Relaxed structures from a DFT study of trisilylamine adsorbed on bare θ-TaN(0001), ending in Ta

They can include metastable forms and reference structures, such as a clean host or a free molecule. Learned potentials proposed many of the starting structures, and made any amorphous part.

A slab (H9N37Si3Ta48), relaxed in r2SCAN+rVV10 with the first 36 atoms held:
97
Lattice="10.1499 0 0 -5.0749 8.79 0 0 0 30" pbc="T T F"
Ta 0 0 5
Ta 5.075 0 5
Ta 2.537 1.465 5
Ta 7.612 1.465 5
Ta 0 2.93 5
Ta 5.075 2.93 5
Ta -2.537 4.395 5
Ta 2.537 4.395 5
Ta 0 5.86 5
Ta 5.075 5.86 5
Ta -2.537 7.325 5
Ta 2.537 7.325 5
N 3.383 0 6.44
N 8.458 0 6.44
N 0.846 1.465 6.44
N 5.921 1.465 6.44
N -1.692 2.93 6.44
N 3.383 2.93 6.44
N 0.846 4.395 6.44
N 5.921 4.395 6.44
N -1.692 5.86 6.44
N 3.383 5.86 6.44
N -4.229 7.325 6.44
N 0.846 7.325 6.44
Ta 0 0 7.88
Ta 5.075 0 7.88
Ta 2.537 1.465 7.88
Ta 7.612 1.465 7.88
Ta 0 2.93 7.88
Ta 5.075 2.93 7.88
Ta -2.537 4.395 7.88
Ta 2.537 4.395 7.88
Ta 0 5.86 7.88
Ta 5.075 5.86 7.88
Ta -2.537 7.325 7.88
Ta 2.537 7.325 7.88
N 3.384 0 9.319
N 8.455 0.002 9.321
N 0.845 1.467 9.323
N 5.922 1.464 9.325
N -1.692 2.931 9.325
N 3.383 2.932 9.327
N 0.849 4.395 9.327
N 5.922 4.393 9.327
N -1.692 5.856 9.324
N 3.382 5.857 9.325
N 0.845 7.325 9.323
N 5.918 7.322 9.321
Ta 10.146 0.002 10.76
Ta 2.539 1.468 10.765
Ta 7.609 1.465 10.769
Ta 0.001 2.934 10.771
Ta 5.077 2.93 10.769
Ta -2.536 4.392 10.773
Ta 2.54 4.396 10.778
Ta 0.001 5.858 10.771
Ta 5.074 5.855 10.77
Ta -2.538 7.321 10.756
Ta 2.534 7.326 10.765
Ta 0.002 8.787 10.762
N 0.827 1.469 12.175
N 5.919 1.462 12.192
N -1.682 2.946 12.199
N 3.385 2.93 12.204
N 0.854 4.393 12.204
N 5.922 4.393 12.211
N -1.691 5.859 12.188
N 3.373 5.869 12.193
N -4.229 7.328 12.172
N 0.846 7.319 12.191
N -1.689 8.776 12.161
N 3.378 8.784 12.184
Ta 2.512 1.425 13.605
Ta 5.054 5.893 13.633
Ta 2.561 7.302 13.637
Ta -2.525 7.354 13.609
Ta 5.05 8.775 13.624
Ta 7.63 1.472 13.681
Ta 5.071 2.907 13.674
Ta -0.01 2.954 13.652
Ta -2.478 4.394 13.695
Ta 2.54 4.433 13.723
Ta 0.022 5.857 13.654
Ta -0.039 8.771 13.676
H -3.367 5.967 14.628
H 0.839 1.426 14.723
H 4.779 0.1 15.546
H 7.622 1.793 15.534
Si 3.335 2.806 15.707
H 7.513 4.208 15.741
Si 5.933 4.308 15.721
Si 6.053 1.187 15.757
H 2.77 4.295 15.756
N 5.133 2.764 15.973
H 5.605 5.29 16.783
H 2.72 2.149 16.889
H 6.356 0.701 17.126

A slab (H9N37Si3Ta48), relaxed in rev-vdW-DF2 with the first 36 atoms held:
97
Lattice="10.1844 0 0 -5.0922 8.8199 0 0 0 30.102" pbc="T T F"
Ta 0 0 5.017
Ta 5.092 0 5.017
Ta 2.546 1.47 5.017
Ta 7.638 1.47 5.017
Ta 0 2.94 5.017
Ta 5.092 2.94 5.017
Ta -2.546 4.41 5.017
Ta 2.546 4.41 5.017
Ta 0 5.88 5.017
Ta 5.092 5.88 5.017
Ta -2.546 7.35 5.017
Ta 2.546 7.35 5.017
N 3.394 0 6.462
N 8.487 0 6.462
N 0.849 1.47 6.462
N 5.941 1.47 6.462
N -1.698 2.94 6.462
N 3.395 2.94 6.462
N 0.849 4.41 6.462
N 5.941 4.41 6.462
N -1.698 5.88 6.462
N 3.394 5.88 6.462
N -4.243 7.35 6.462
N 0.849 7.35 6.462
Ta 0 0 7.907
Ta 5.092 0 7.907
Ta 2.546 1.47 7.907
Ta 7.638 1.47 7.907
Ta 0 2.94 7.907
Ta 5.092 2.94 7.907
Ta -2.546 4.41 7.907
Ta 2.546 4.41 7.907
Ta 0 5.88 7.907
Ta 5.092 5.88 7.907
Ta -2.546 7.35 7.907
Ta 2.546 7.35 7.907
N 0.848 1.468 9.35
N 5.94 1.471 9.351
N 3.395 2.941 9.354
N 8.485 2.94 9.35
N 0.85 4.41 9.351
N 5.942 4.407 9.351
N -1.699 5.879 9.353
N 3.392 5.879 9.351
N 0.85 7.349 9.35
N -4.243 7.351 9.35
N -1.699 8.818 9.35
N 3.395 8.818 9.353
Ta 5.092 0 10.801
Ta 2.545 1.468 10.804
Ta 7.637 1.471 10.805
Ta 0 2.94 10.801
Ta 5.093 2.94 10.805
Ta 2.546 4.411 10.806
Ta 7.636 4.409 10.805
Ta 0.001 5.879 10.805
Ta 5.092 5.879 10.792
Ta 2.546 7.348 10.804
Ta -2.548 7.35 10.804
Ta -5.091 8.818 10.804
N 3.395 0.005 12.222
N 8.482 0.007 12.234
N 0.853 1.472 12.222
N 5.944 1.465 12.224
N 3.39 2.932 12.235
N 8.487 2.932 12.223
N 0.842 4.411 12.224
N 5.939 4.409 12.226
N -1.689 5.879 12.234
N 3.395 5.878 12.226
N 0.842 7.347 12.223
N 5.94 7.348 12.227
Ta 10.168 0.024 13.721
Ta 2.539 1.458 13.69
Ta 7.631 1.482 13.694
Ta -0.003 2.94 13.676
Ta 5.078 2.918 13.728
Ta -2.514 4.411 13.723
Ta 2.534 4.387 13.728
Ta 0.014 5.88 13.694
Ta 5.09 5.877 13.673
Ta -2.517 7.348 13.721
Ta 2.53 7.378 13.723
Ta 0.001 8.817 13.676
H 5.426 3.146 15.573
H 7.295 4.228 15.568
H 2.557 4.803 15.573
H 2.558 6.962 15.567
H -2.886 7.538 15.567
H -4.761 8.62 15.567
Si 4.171 4.284 15.796
Si -3.248 5.884 15.788
Si 4.172 7.479 15.788
N 5.092 5.88 15.897
H 3.911 3.835 17.197
H -2.732 5.881 17.191
H 3.91 7.924 17.19

A slab (H9N37Si3Ta48), relaxed in vdW-DF2 with the first 36 atoms held:
97
Lattice="10.427 0 0 -5.2135 9.03 0 0 0 30.819" pbc="T T F"
Ta 0 0 5.137
Ta 5.214 0 5.137
Ta 2.606 1.505 5.137
Ta 7.82 1.505 5.137
Ta 0 3.01 5.137
Ta 5.214 3.01 5.137
Ta -2.606 4.515 5.137
Ta 2.606 4.515 5.137
Ta 0 6.02 5.137
Ta 5.213 6.02 5.137
Ta -2.606 7.525 5.137
Ta 2.606 7.525 5.137
N 3.475 0 6.616
N 8.689 0 6.616
N 0.869 1.505 6.616
N 6.083 1.505 6.616
N -1.738 3.01 6.616
N 3.475 3.01 6.616
N 0.869 4.515 6.616
N 6.083 4.515 6.616
N -1.738 6.02 6.616
N 3.475 6.02 6.616
N -4.345 7.525 6.616
N 0.869 7.525 6.616
Ta 0 0 8.095
Ta 5.214 0 8.095
Ta 2.606 1.505 8.095
Ta 7.82 1.505 8.095
Ta 0 3.01 8.095
Ta 5.214 3.01 8.095
Ta -2.606 4.515 8.095
Ta 2.606 4.515 8.095
Ta 0 6.02 8.095
Ta 5.213 6.02 8.095
Ta -2.606 7.525 8.095
Ta 2.606 7.525 8.095
N 0.868 1.503 9.572
N 6.081 1.506 9.572
N 3.476 3.01 9.576
N 8.687 3.01 9.572
N 0.87 4.514 9.572
N 6.084 4.511 9.571
N -1.74 6.019 9.576
N 3.472 6.019 9.571
N -4.343 7.527 9.571
N 0.87 7.524 9.572
N -1.739 9.028 9.572
N 3.476 9.028 9.576
Ta 5.213 6.019 11.043
Ta 5.213 0 11.058
Ta 2.604 1.501 11.062
Ta 7.818 1.507 11.063
Ta 0 3.01 11.058
Ta 5.213 3.011 11.065
Ta 2.607 4.515 11.065
Ta 7.818 4.515 11.065
Ta 0.003 6.019 11.063
Ta -2.609 7.524 11.064
Ta 2.608 7.523 11.064
Ta 5.213 9.027 11.064
N 8.685 0.005 12.525
N 0.868 1.502 12.507
N 6.081 1.504 12.508
N 3.471 3.003 12.526
N 8.688 3.009 12.508
N 0.869 4.513 12.508
N 6.078 4.518 12.508
N -1.732 6.019 12.525
N 3.48 6.018 12.508
N 0.869 7.524 12.508
N 6.079 7.519 12.509
N -1.74 9.028 12.507
Ta 2.597 1.489 14.012
Ta 7.811 1.522 14.016
Ta -0.003 3.01 14.004
Ta 0.019 6.021 14.016
Ta 5.212 6.018 13.975
Ta 0.001 9.027 14.004
Ta -0.02 0.034 14.071
Ta 5.195 2.977 14.076
Ta -2.565 4.514 14.073
Ta 2.587 4.482 14.076
Ta -2.568 7.525 14.071
Ta 2.585 7.561 14.073
H 5.509 3.27 15.94
H 7.446 4.393 15.935
H 2.684 4.901 15.94
H 2.686 7.139 15.934
H -2.979 7.651 15.935
H -4.92 8.771 15.936
Si 4.28 4.404 16.168
Si -3.348 6.023 16.163
N 5.212 6.02 16.24
Si 4.281 7.637 16.163
H 4.032 3.974 17.565
H -2.853 6.02 17.56
H 4.03 8.064 17.56

A slab (H9N37Si3Ta48), relaxed in rev-vdW-DF2 with the first 36 atoms held:
97
Lattice="10.1844 0 0 -5.0922 8.8199 0 0 0 30.102" pbc="T T F"
Ta 0 0 5.017
Ta 5.092 0 5.017
Ta 2.546 1.47 5.017
Ta 7.638 1.47 5.017
Ta 0 2.94 5.017
Ta 5.092 2.94 5.017
Ta -2.546 4.41 5.017
Ta 2.546 4.41 5.017
Ta 0 5.88 5.017
Ta 5.092 5.88 5.017
Ta -2.546 7.35 5.017
Ta 2.546 7.35 5.017
N 3.394 0 6.462
N 8.487 0 6.462
N 0.849 1.47 6.462
N 5.941 1.47 6.462
N -1.698 2.94 6.462
N 3.395 2.94 6.462
N 0.849 4.41 6.462
N 5.941 4.41 6.462
N -1.698 5.88 6.462
N 3.394 5.88 6.462
N -4.243 7.35 6.462
N 0.849 7.35 6.462
Ta 0 0 7.907
Ta 5.092 0 7.907
Ta 2.546 1.47 7.907
Ta 7.638 1.47 7.907
Ta 0 2.94 7.907
Ta 5.092 2.94 7.907
Ta -2.546 4.41 7.907
Ta 2.546 4.41 7.907
Ta 0 5.88 7.907
Ta 5.092 5.88 7.907
Ta -2.546 7.35 7.907
Ta 2.546 7.35 7.907
N 3.397 0.002 9.353
N 0.848 1.472 9.359
N 5.94 1.47 9.356
N -1.696 2.94 9.357
N 3.396 2.939 9.354
N 0.848 4.406 9.356
N 5.94 4.407 9.354
N -1.697 5.878 9.351
N 3.392 5.88 9.353
N 0.849 7.35 9.355
N 5.939 7.351 9.351
N 3.394 8.818 9.354
Ta 5.093 0.001 10.806
Ta 10.182 0 10.805
Ta 2.548 1.472 10.806
Ta 7.638 1.47 10.8
Ta 0.002 2.939 10.814
Ta 5.092 2.937 10.806
Ta 2.544 4.41 10.806
Ta 7.637 4.408 10.804
Ta 0.003 5.878 10.802
Ta 5.089 5.879 10.798
Ta -2.545 7.35 10.793
Ta 2.545 7.35 10.806
N 3.383 0 12.222
N 8.476 0 12.236
N 0.857 1.48 12.242
N 5.951 1.474 12.235
N -1.695 2.934 12.248
N 3.395 2.941 12.235
N 0.843 4.401 12.237
N 5.923 4.412 12.23
N -1.689 5.891 12.206
N 3.389 5.877 12.225
N 0.852 7.346 12.236
N 5.95 7.325 12.208
Ta 2.57 1.485 13.691
Ta 7.658 1.467 13.7
Ta 5.076 2.959 13.731
Ta 2.555 4.41 13.689
Ta 7.614 4.445 13.66
Ta -0.022 5.87 13.671
Ta 5.078 5.887 13.676
Ta -2.558 7.348 13.662
Ta 2.527 7.322 13.74
Ta -5.077 8.814 13.658
Ta -0.005 8.798 13.714
Ta 0.029 2.945 13.763
H -0.896 4.468 14.73
H -3.382 8.805 14.717
H 5.092 0.521 15.517
H 2.809 7.54 15.628
H 5.201 2.755 15.731
Si 9.364 1.299 15.774
H -0.198 2.777 15.801
Si 6.779 3.019 15.753
Si 1.538 8.634 15.82
N 7.552 1.395 15.966
H -0.266 0.713 17.032
H 7.02 3.781 17.018
H 1.193 8.178 17.201

A slab (H9N37Si3Ta48), relaxed in vdW-DF2 with the first 36 atoms held:
97
Lattice="10.427 0 0 -5.2135 9.03 0 0 0 30.819" pbc="T T F"
Ta 0 0 5.137
Ta 5.214 0 5.137
Ta 2.606 1.505 5.137
Ta 7.82 1.505 5.137
Ta 0 3.01 5.137
Ta 5.214 3.01 5.137
Ta -2.606 4.515 5.137
Ta 2.606 4.515 5.137
Ta 0 6.02 5.137
Ta 5.213 6.02 5.137
Ta -2.606 7.525 5.137
Ta 2.606 7.525 5.137
N 3.475 0 6.616
N 8.689 0 6.616
N 0.869 1.505 6.616
N 6.083 1.505 6.616
N -1.738 3.01 6.616
N 3.475 3.01 6.616
N 0.869 4.515 6.616
N 6.083 4.515 6.616
N -1.738 6.02 6.616
N 3.475 6.02 6.616
N -4.345 7.525 6.616
N 0.869 7.525 6.616
Ta 0 0 8.095
Ta 5.214 0 8.095
Ta 2.606 1.505 8.095
Ta 7.82 1.505 8.095
Ta 0 3.01 8.095
Ta 5.214 3.01 8.095
Ta -2.606 4.515 8.095
Ta 2.606 4.515 8.095
Ta 0 6.02 8.095
Ta 5.213 6.02 8.095
Ta -2.606 7.525 8.095
Ta 2.606 7.525 8.095
N 3.477 0.001 9.575
N 0.868 1.506 9.583
N 6.08 1.505 9.578
N -1.736 3.01 9.58
N 3.477 3.009 9.577
N 0.868 4.511 9.579
N 6.082 4.512 9.578
N -1.738 6.018 9.574
N 3.472 6.02 9.576
N 0.869 7.525 9.579
N 6.08 7.526 9.572
N 3.475 9.028 9.576
Ta -2.606 7.525 11.05
Ta 5.216 0.002 11.066
Ta 10.425 0.001 11.063
Ta 2.611 1.506 11.064
Ta 7.819 1.504 11.054
Ta 0.002 3.008 11.074
Ta 5.215 3.007 11.066
Ta 2.604 4.516 11.063
Ta 7.818 4.511 11.063
Ta 0.001 6.017 11.06
Ta 5.209 6.02 11.056
Ta 2.604 7.526 11.066
N 8.678 0.004 12.523
N 0.877 1.514 12.532
N 6.094 1.507 12.519
N 3.481 3.011 12.521
N 8.686 3.001 12.534
N 0.859 4.5 12.523
N 6.065 4.516 12.519
N -1.733 6.028 12.492
N 3.464 6.023 12.51
N 0.871 7.523 12.531
N 6.091 7.502 12.49
N -1.745 9.028 12.509
Ta 2.644 1.534 14.015
Ta 7.846 1.503 14.01
Ta 2.614 4.518 14.017
Ta 7.778 4.552 14.002
Ta -0.022 6.015 13.996
Ta 5.196 6.037 14
Ta -2.615 7.51 13.987
Ta -5.207 9.023 13.995
Ta 0.051 3.006 14.102
Ta 5.187 3.041 14.075
Ta 2.58 7.487 14.089
Ta -0.009 9.001 14.062
H -0.906 4.566 15.006
H -3.444 9.023 14.992
H 5.271 0.483 15.894
H 2.825 7.76 15.995
Si 9.58 1.304 16.15
H 5.411 2.805 16.097
Si 6.967 3.08 16.132
H -0.255 2.774 16.167
Si 1.591 8.867 16.199
N 7.741 1.427 16.303
H -0.337 0.776 17.44
H 7.171 3.788 17.422
H 1.262 8.426 17.575
